Relaxed structures: P4/mmm FePt(100) on Cm InGa3N4(010) [wurtzite (11-20)]

6 cells of FePt(100) on 1 of InGa3N4(010), with [010] along [001]; the film is strained by +4.1% and −4.2% in the plane and +0.0% along its normal. The learned potential PET-MAD placed the film on the substrate, for up to three pairs of terminations. DFT then relaxed up to 6 Å on each side of the interface, with the rest of the substrate held and the rest of the film rigid, and the same atoms of each slab alone.

The strained slab of P4/mmm FePt(100) alone (30 Fe and 30 Pt atoms), relaxed in r2SCAN+rVV10:
60
Lattice="5.6767 0 0 0.0513 10.6655 0 0 0 25.6" pbc="T T F"
Fe 1.95 3.074 6.838
Fe 4.786 3.074 6.838
Fe 1.967 6.629 6.838
Fe 4.803 6.629 6.838
Fe 1.984 10.184 6.838
Fe 4.82 10.184 6.838
Pt 0.522 1.296 7.933
Pt 3.36 1.296 7.934
Pt 0.539 4.851 7.933
Pt 3.377 4.851 7.934
Pt 0.556 8.407 7.933
Pt 3.394 8.406 7.934
Fe 1.949 3.074 9.335
Fe 4.787 3.074 9.335
Fe 1.966 6.629 9.335
Fe 4.804 6.629 9.335
Fe 1.983 10.184 9.335
Fe 4.822 10.184 9.335
Pt 0.521 1.296 10.733
Pt 3.36 1.296 10.733
Pt 0.538 4.851 10.733
Pt 3.377 4.851 10.733
Pt 0.555 8.406 10.733
Pt 3.394 8.406 10.733
Fe 1.949 3.074 12.118
Fe 4.787 3.074 12.118
Fe 1.966 6.629 12.118
Fe 4.804 6.629 12.118
Fe 1.983 10.184 12.118
Fe 4.822 10.184 12.118
Pt 0.521 1.296 13.482
Pt 3.359 1.296 13.482
Pt 0.538 4.851 13.482
Pt 3.377 4.851 13.482
Pt 0.555 8.406 13.482
Pt 3.394 8.406 13.482
Fe 1.949 3.074 14.846
Fe 4.787 3.074 14.846
Fe 1.966 6.629 14.846
Fe 4.804 6.629 14.846
Fe 1.983 10.184 14.846
Fe 4.822 10.184 14.846
Pt 0.521 1.296 16.21
Pt 3.359 1.296 16.21
Pt 0.538 4.851 16.21
Pt 3.377 4.851 16.21
Pt 0.555 8.406 16.21
Pt 3.394 8.406 16.21
Fe 1.949 3.074 17.575
Fe 4.787 3.074 17.575
Fe 1.966 6.629 17.575
Fe 4.804 6.629 17.575
Fe 1.983 10.184 17.575
Fe 4.822 10.184 17.575
Pt 0.521 1.296 18.939
Pt 3.359 1.296 18.939
Pt 0.538 4.851 18.939
Pt 3.377 4.851 18.939
Pt 0.555 8.406 18.939
Pt 3.394 8.406 18.939

The strained slab of P4/mmm FePt(100) alone (30 Fe and 30 Pt atoms), relaxed in r2SCAN+rVV10:
60
Lattice="5.6767 0 0 0.0513 10.6655 0 0 0 25.6" pbc="T T F"
Pt 0.558 1.894 6.7
Pt 3.396 1.894 6.7
Pt 0.575 5.45 6.7
Pt 3.413 5.45 6.7
Pt 0.592 9.005 6.7
Pt 3.43 9.005 6.7
Fe 1.969 0.117 7.936
Fe 4.807 0.117 7.936
Fe 1.986 3.672 7.936
Fe 4.824 3.672 7.936
Fe 2.003 7.227 7.936
Fe 4.841 7.227 7.936
Pt 0.558 1.894 9.396
Pt 3.397 1.894 9.396
Pt 0.576 5.449 9.396
Pt 3.414 5.449 9.396
Pt 0.593 9.005 9.396
Pt 3.431 9.005 9.396
Fe 1.969 0.117 10.786
Fe 4.808 0.117 10.786
Fe 1.986 3.672 10.786
Fe 4.825 3.672 10.786
Fe 2.003 7.227 10.786
Fe 4.842 7.227 10.786
Pt 0.559 1.894 12.118
Pt 3.397 1.894 12.118
Pt 0.576 5.45 12.118
Pt 3.414 5.45 12.118
Pt 0.593 9.005 12.118
Pt 3.431 9.005 12.118
Fe 1.969 0.117 13.482
Fe 4.808 0.117 13.482
Fe 1.987 3.672 13.482
Fe 4.825 3.672 13.482
Fe 2.004 7.227 13.482
Fe 4.842 7.227 13.482
Pt 0.559 1.894 14.846
Pt 3.397 1.894 14.846
Pt 0.576 5.45 14.846
Pt 3.414 5.45 14.846
Pt 0.593 9.005 14.846
Pt 3.431 9.005 14.846
Fe 1.969 0.117 16.21
Fe 4.808 0.117 16.21
Fe 1.987 3.672 16.21
Fe 4.825 3.672 16.21
Fe 2.004 7.227 16.21
Fe 4.842 7.227 16.21
Pt 0.559 1.894 17.575
Pt 3.397 1.894 17.575
Pt 0.576 5.45 17.575
Pt 3.414 5.45 17.575
Pt 0.593 9.005 17.575
Pt 3.431 9.005 17.575
Fe 1.969 0.117 18.939
Fe 4.808 0.117 18.939
Fe 1.987 3.672 18.939
Fe 4.825 3.672 18.939
Fe 2.004 7.227 18.939
Fe 4.842 7.227 18.939
